Relaxed surfaces of VMgSi2O6 (C2/c)

Miller indices refer to the conventional cell with roughly a = 9.5 Å, b = 8.9 Å, c = 5.0 Å, beta = 101.0°. A slab's termination, or an adsorbate's site, needn't be the most stable one. Unless it was free, the lattice is the bulk crystal's, which may come from another functional.

A (010) slab with C added as an adsorbate (1 C, 4 Mg, 24 O, 8 Si and 4 V atoms, net moment 2 μB), relaxed in RPBE with the first 23 atoms held:
41
Lattice="5.0689 0 0 2.1067 9.5444 0 0 0 23.3393" pbc="T T F"
O 4.836 1.237 6.049
O 4.874 8.308 6.049
Mg 1.267 0 6.376
Si 4.109 1.944 7.28
O 3.995 3.568 7.338
O 5.715 5.976 7.338
Si 5.601 7.601 7.28
O 2.472 1.421 7.597
V 2.321 4.772 7.603
O 2.169 8.124 7.597
O 5.008 1.406 8.665
O 4.702 8.139 8.665
V 4.855 4.772 8.907
Si 1.536 1.877 8.965
Si 3.105 7.667 8.965
O 1.533 3.528 9.062
O 3.108 6.017 9.062
Mg 3.802 0 10.157
O 2.132 1.106 10.241
O 2.509 8.439 10.241
O 3.99 3.667 10.598
O 5.72 5.878 10.598
Mg 2.321 4.772 10.682
O 4.652 1.223 11.525
O 5.072 8.377 11.737
Si 5.123 6.721 11.849
Si 4.57 2.895 11.912
V 1.324 0.128 11.998
O 1.119 3.346 12.128
O 3.535 6.201 12.103
O 3.59 3.433 13.183
O 6.078 6.273 13.188
V 4.306 0.311 13.319
O 2.616 1.149 13.274
O 2.598 8.348 13.335
Si 2.643 6.701 13.483
Si 1.844 2.728 13.616
C 0.401 1.43 13.88
Mg 4.782 4.714 14.473
O 3.406 6.113 14.741
O 1.431 3.764 14.79

A (010) slab (4 Mg, 24 O, 8 Si and 4 V atoms), relaxed in RPBE with the first 23 atoms held:
40
Lattice="5.0689 0 0 2.1067 9.5444 0 0 0 23.3393" pbc="T T F"
O 4.836 1.237 6.049
O 4.874 8.308 6.049
Mg 1.267 0 6.376
Si 4.109 1.944 7.28
O 3.995 3.568 7.338
O 5.715 5.976 7.338
Si 5.601 7.601 7.28
O 2.472 1.421 7.597
V 2.321 4.772 7.603
O 2.169 8.124 7.597
O 5.008 1.406 8.665
O 4.702 8.139 8.665
V 4.855 4.772 8.907
Si 1.536 1.877 8.965
Si 3.105 7.667 8.965
O 1.533 3.528 9.062
O 3.108 6.017 9.062
Mg 3.802 0 10.157
O 2.132 1.106 10.241
O 2.509 8.439 10.241
O 3.99 3.667 10.598
O 5.72 5.878 10.598
Mg 2.321 4.772 10.682
O 4.591 1.245 11.772
O 5.122 8.301 11.781
Si 4.589 2.895 11.872
Si 5.125 6.649 11.875
V 3.373 9.542 11.931
O 1.117 3.366 12.172
O 3.528 6.178 12.174
O 3.654 3.35 13.241
O 6.062 6.192 13.242
V 5.922 9.543 13.236
O 2.133 1.201 13.495
O 2.519 8.338 13.507
Si 2.018 2.826 13.556
Si 2.63 6.713 13.56
Mg 4.858 4.766 14.463
O 1.29 3.531 14.789
O 3.357 6.003 14.79
